Relaxed structures: Cmc21 Sr2Nb2O7(010) on C2/c ZrMo2O8(001)

2 cells of Sr2Nb2O7(010) on 1 of ZrMo2O8(001), with [10-1] along [1-10]; the film is strained by +0.5% and −0.9% in the plane and +0.4% along its normal. The learned potential PET-MAD placed the film on the substrate, for up to three pairs of terminations. DFT then relaxed up to 6 Å on each side of the interface, with the rest of the substrate held and the rest of the film rigid, and the same atoms of each slab alone.

The interface (12 Mo, 16 Nb, 104 O, 16 Sr and 6 Zr atoms), relaxed in r2SCAN+rVV10:
154
Lattice="6.9537 0 0 2.5202 6.481 0 0 0 57.6" pbc="T T F"
O 4.474 0.001 6.56
O 7.08 1.477 6.729
O 8.525 4.081 7.346
O 5.857 3.843 7.512
O 4.037 5.753 7.531
Mo 7.239 2.905 7.828
Zr 8.943 6.142 7.796
Mo 5.728 6.415 7.807
O 2.803 1.538 8.185
O 6.605 1.325 9.046
O 7.09 5.941 8.999
O 7.4 3.368 9.78
O 2.419 5.29 9.818
O 3.978 3.043 10.415
O 5.205 5.462 10.606
Mo 6.64 1.821 10.937
Mo 3.69 4.602 10.973
Zr 7.308 5.13 10.968
O 5.271 0.741 11.234
O 0.993 0.944 11.535
O 6.466 3.333 12.023
O 2.004 4.552 12.136
O 4.188 4.441 12.911
O 6.68 5.66 13.024
O 2.688 1.522 13.574
O 5.378 1.754 13.845
Zr 5.841 3.804 14.101
Mo 2.485 4.364 14.052
Mo 4.015 0.654 14.15
O 7.919 3.492 14.357
O 9.11 5.916 14.628
O 3.807 3.694 15.178
O 5.846 5.575 15.29
O 4.014 1.17 16.066
O 6.053 3.051 16.179
O 0.75 0.829 16.728
O 1.94 3.253 17
Mo 5.845 6.091 17.206
Mo 7.375 2.381 17.304
Zr 4.019 2.941 17.255
O 4.482 4.991 17.511
O 7.172 5.223 17.782
O 3.18 1.085 18.332
O 5.671 2.304 18.445
O 0.902 2.193 19.22
O 3.394 3.412 19.333
O 8.884 5.761 19.865
O 4.613 5.989 20.163
Mo 6.137 2.135 20.349
Zr 2.552 1.561 20.426
Mo 3.246 4.888 20.448
O 4.631 1.264 20.674
O 5.853 3.679 20.962
O 7.427 1.411 21.469
O 2.488 3.345 21.582
O 3.28 5.371 22.357
O 2.781 0.854 22.497
Zr 0.599 0.667 23.477
Mo 2.488 3.829 23.518
O 5.489 1 23.616
O 6.465 5.199 23.698
O 7.957 2.836 23.767
Mo 3.806 0.393 23.972
O 3.8 2.912 24.121
O 2.305 5.293 24.537
O 2.055 0.518 24.824
Sr 6.874 4.043 25.912
O 4.306 0.189 25.966
O 2.139 3.1 26.314
O 6.633 1.631 26.537
O 4.585 4.691 26.667
Sr 1.987 0.734 27.202
Nb 5.411 0.733 27.486
Nb 3.214 3.907 27.527
O 8.905 5.52 27.749
O 4.095 2.133 27.962
O 6.333 6.086 28.907
O 1.64 2.862 28.98
O 6.201 1.214 29.355
O 3.924 4.482 29.441
Nb 5.383 5.427 30.339
Nb 7.596 2.208 30.357
Sr 4.122 2.2 30.526
Sr 8.838 5.441 30.496
O 1.626 0.489 30.58
O 6.345 3.719 30.622
O 1.828 2.999 31.692
O 6.565 6.24 31.692
O 6.411 1.387 32.122
O 4.194 4.628 32.122
O 3.994 2.118 33.208
O 8.731 5.358 33.208
Sr 1.749 0.591 33.274
Sr 6.486 3.831 33.274
Nb 5.225 0.607 33.479
Nb 3.008 3.848 33.479
O 1.581 2.837 34.39
O 6.318 6.078 34.39
O 6.195 1.23 34.899
O 3.978 4.471 34.899
O 1.726 0.563 35.935
O 6.463 3.804 35.935
Nb 7.749 2.316 36.248
Nb 5.532 5.556 36.248
O 2.046 3.164 37.258
O 6.783 6.404 37.258
Sr 4.439 2.431 37.434
Sr 2.222 5.671 37.434
O 6.758 1.631 37.672
O 4.541 4.871 37.672
O 3.284 1.629 39.524
O 8.021 4.87 39.524
Sr 0.966 2.428 39.758
Sr 5.703 5.668 39.758
O 5.528 3.16 39.937
O 3.311 6.401 39.937
Nb 4.279 2.312 40.947
Nb 9.015 5.552 40.947
O 5.207 0.563 41.259
O 2.99 3.803 41.259
O 2.717 1.235 42.299
O 7.454 4.475 42.299
O 5.059 2.834 42.806
O 2.842 6.075 42.806
Nb 1.744 0.612 43.717
Nb 6.481 3.853 43.717
Sr 5.226 0.589 43.92
Sr 3.009 3.829 43.92
O 7.469 2.118 43.984
O 5.253 5.358 43.984
O 2.937 1.379 45.075
O 7.674 4.62 45.075
O 5.303 3.007 45.505
O 3.086 6.248 45.505
O 5.104 0.494 46.592
O 2.888 3.735 46.592
Sr 7.588 2.203 46.676
Sr 5.371 5.444 46.676
Nb 4.11 2.196 46.851
Nb 8.847 5.436 46.851
O 2.676 1.217 47.757
O 7.413 4.458 47.757
O 5.038 2.829 48.305
O 2.822 6.069 48.305
O 7.636 2.232 49.317
O 5.419 5.472 49.317
Nb 1.981 0.741 49.712
Nb 6.718 3.982 49.712
Sr 5.619 0.855 50.3
Sr 3.402 4.096 50.3
O 3.274 1.625 50.605
O 8.011 4.866 50.605
O 0.908 0.007 50.988
O 5.645 3.248 50.988

The strained slab of Cmc21 Sr2Nb2O7(010) alone (16 Nb, 56 O and 16 Sr atoms), relaxed in r2SCAN+rVV10:
88
Lattice="6.9537 0 0 2.5202 6.481 0 0 0 38.4" pbc="T T F"
O 2.134 3.222 6.811
O 6.871 6.462 6.811
O 6.711 1.596 7.194
O 4.494 4.837 7.194
Sr 2.109 0.827 7.485
Sr 6.846 4.067 7.485
Nb 5.419 0.712 8.09
Nb 3.202 3.953 8.09
O 4.128 2.208 8.486
O 8.865 5.448 8.486
O 1.551 2.823 9.506
O 6.288 6.063 9.506
O 6.139 1.203 10.037
O 3.922 4.444 10.037
Nb 7.561 2.179 10.953
Nb 5.344 5.42 10.953
Sr 4.089 2.184 11.121
Sr 8.826 5.425 11.121
O 1.6 0.476 11.206
O 6.337 3.717 11.206
O 1.803 2.985 12.293
O 6.54 6.225 12.293
O 6.386 1.373 12.724
O 4.17 4.613 12.724
O 3.969 2.103 13.81
O 8.706 5.343 13.81
Sr 1.724 0.576 13.876
Sr 6.461 3.817 13.876
Nb 5.2 0.593 14.08
Nb 2.983 3.833 14.08
O 1.557 2.823 14.992
O 6.293 6.063 14.992
O 6.17 1.216 15.501
O 3.953 4.456 15.501
O 1.702 0.549 16.536
O 6.438 3.789 16.536
Nb 7.724 2.301 16.85
Nb 5.507 5.542 16.85
O 2.021 3.149 17.86
O 6.758 6.39 17.86
Sr 4.414 2.416 18.036
Sr 9.151 5.657 18.036
O 6.733 1.616 18.274
O 4.516 4.856 18.274
O 3.259 1.615 20.125
O 7.996 4.855 20.125
Sr 0.941 2.413 20.36
Sr 5.678 5.654 20.36
O 5.503 3.146 20.538
O 3.286 6.386 20.538
Nb 4.254 2.297 21.549
Nb 8.991 5.537 21.549
O 5.182 0.548 21.861
O 2.965 3.789 21.861
O 2.692 1.22 22.9
O 7.429 4.46 22.9
O 5.034 2.82 23.408
O 2.817 6.06 23.408
Nb 1.719 0.597 24.319
Nb 6.456 3.838 24.319
Sr 5.201 0.574 24.521
Sr 2.984 3.815 24.521
O 7.444 2.103 24.586
O 5.228 5.343 24.586
O 2.912 1.365 25.676
O 7.649 4.605 25.676
O 5.278 2.993 26.107
O 3.061 6.233 26.107
O 5.08 0.48 27.194
O 2.863 3.72 27.194
Sr 7.563 2.188 27.277
Sr 5.346 5.429 27.277
Nb 4.085 2.181 27.453
Nb 8.822 5.422 27.453
O 2.651 1.203 28.359
O 7.388 4.443 28.359
O 5.013 2.814 28.907
O 2.797 6.055 28.907
O 7.611 2.217 29.919
O 5.394 5.458 29.919
Nb 1.956 0.727 30.314
Nb 6.693 3.967 30.314
Sr 5.594 0.841 30.901
Sr 3.377 4.081 30.901
O 3.249 1.611 31.207
O 7.986 4.851 31.207
O 5.62 3.233 31.589
O 3.404 6.474 31.589
